Relaxed structures: SrPt2SnGe

In SrPt2SnGe, every Sn atom was replaced by Al, Sb or Pb. Each began in the structure of SrPt2SnGe, and the atoms and the lattice relaxed within its symmetry.

SrPt2SnGe (P4/nmm), unstable to distortion according to a learned potential, relaxed in PBEsol:
{"group": "P4/nmm", "origin": 2, "cell": {"a": 4.49, "c": 10.337}, "sites": [["Ge", "2c", 0.25, 0.25, 0.1156], ["Pt", "2a", 0.25, 0.75, 0], ["Pt", "2c", 0.25, 0.25, 0.3533], ["Sn", "2b", 0.25, 0.75, 0.5], ["Sr", "2c", 0.25, 0.25, 0.7624]]}

SrPt2SnGe (P4/nmm), unstable to distortion according to a learned potential, relaxed in r2SCAN+SOC:
{"group": "P4/nmm", "origin": 2, "cell": {"a": 4.508, "c": 10.405}, "sites": [["Ge", "2c", 0.25, 0.25, 0.1164], ["Pt", "2a", 0.25, 0.75, 0], ["Pt", "2c", 0.25, 0.25, 0.3548], ["Sn", "2b", 0.25, 0.75, 0.5], ["Sr", "2c", 0.25, 0.25, 0.7627]]}

SrPt2AlGe (P4/nmm), relaxed in PBEsol:
{"group": "P4/nmm", "origin": 2, "cell": {"a": 4.277, "c": 10.551}, "sites": [["Al", "2b", 0.25, 0.75, 0.5], ["Ge", "2c", 0.25, 0.25, 0.1279], ["Pt", "2a", 0.25, 0.75, 0], ["Pt", "2c", 0.25, 0.25, 0.3694], ["Sr", "2c", 0.25, 0.25, 0.7544]]}

SrPt2AlGe (P4/nmm), relaxed in r2SCAN+SOC:
{"group": "P4/nmm", "origin": 2, "cell": {"a": 4.286, "c": 10.645}, "sites": [["Al", "2b", 0.25, 0.75, 0.5], ["Ge", "2c", 0.25, 0.25, 0.1278], ["Pt", "2a", 0.25, 0.75, 0], ["Pt", "2c", 0.25, 0.25, 0.3703], ["Sr", "2c", 0.25, 0.25, 0.7539]]}

SrPt2SbGe (P4/nmm), unstable to distortion according to a learned potential, relaxed in PBEsol:
{"group": "P4/nmm", "origin": 2, "cell": {"a": 4.573, "c": 10.106}, "sites": [["Ge", "2c", 0.25, 0.25, 0.1111], ["Pt", "2a", 0.25, 0.75, 0], ["Pt", "2c", 0.25, 0.25, 0.3551], ["Sb", "2b", 0.25, 0.75, 0.5], ["Sr", "2c", 0.25, 0.25, 0.7628]]}

SrPt2SbGe (P4/nmm), unstable to distortion according to a learned potential, relaxed in r2SCAN+SOC:
{"group": "P4/nmm", "origin": 2, "cell": {"a": 4.616, "c": 10.08}, "sites": [["Ge", "2c", 0.25, 0.25, 0.1114], ["Pt", "2a", 0.25, 0.75, 0], ["Pt", "2c", 0.25, 0.25, 0.3579], ["Sb", "2b", 0.25, 0.75, 0.5], ["Sr", "2c", 0.25, 0.25, 0.7623]]}

SrPt2PbGe (P4/nmm), unstable to distortion according to a learned potential, relaxed in PBEsol:
{"group": "P4/nmm", "origin": 2, "cell": {"a": 4.523, "c": 10.614}, "sites": [["Ge", "2c", 0.25, 0.25, 0.1076], ["Pb", "2b", 0.25, 0.75, 0.5], ["Pt", "2a", 0.25, 0.75, 0], ["Pt", "2c", 0.25, 0.25, 0.3353], ["Sr", "2c", 0.25, 0.25, 0.7679]]}

SrPt2PbGe (P4/nmm), unstable to distortion according to a learned potential, relaxed in r2SCAN+SOC:
{"group": "P4/nmm", "origin": 2, "cell": {"a": 4.581, "c": 10.515}, "sites": [["Ge", "2c", 0.25, 0.25, 0.1058], ["Pb", "2b", 0.25, 0.75, 0.5], ["Pt", "2a", 0.25, 0.75, 0], ["Pt", "2c", 0.25, 0.25, 0.3353], ["Sr", "2c", 0.25, 0.25, 0.7664]]}

SrPt2AlGe (P4/nmm), held on the lattice of SrPt2SnGe, relaxed in r2SCAN:
{"group": "P4/nmm", "origin": 2, "cell": {"a": 4.528, "c": 10.356}, "sites": [["Al", "2b", 0.25, 0.75, 0.5], ["Ge", "2c", 0.25, 0.25, 0.1198], ["Pt", "2a", 0.25, 0.75, 0], ["Pt", "2c", 0.25, 0.25, 0.3748], ["Sr", "2c", 0.25, 0.25, 0.7572]]}

SrPt2AlGe (P4/nmm), held on the lattice of SrPt2SnGe, relaxed in PBEsol:
{"group": "P4/nmm", "origin": 2, "cell": {"a": 4.49, "c": 10.337}, "sites": [["Al", "2b", 0.25, 0.75, 0.5], ["Ge", "2c", 0.25, 0.25, 0.1212], ["Pt", "2a", 0.25, 0.75, 0], ["Pt", "2c", 0.25, 0.25, 0.3736], ["Sr", "2c", 0.25, 0.25, 0.7573]]}

SrPt2AlGe (P4/nmm), held on the lattice of SrPt2SnGe, relaxed in r2SCAN+SOC:
{"group": "P4/nmm", "origin": 2, "cell": {"a": 4.508, "c": 10.406}, "sites": [["Al", "2b", 0.25, 0.75, 0.5], ["Ge", "2c", 0.25, 0.25, 0.1213], ["Pt", "2a", 0.25, 0.75, 0], ["Pt", "2c", 0.25, 0.25, 0.3746], ["Sr", "2c", 0.25, 0.25, 0.7565]]}
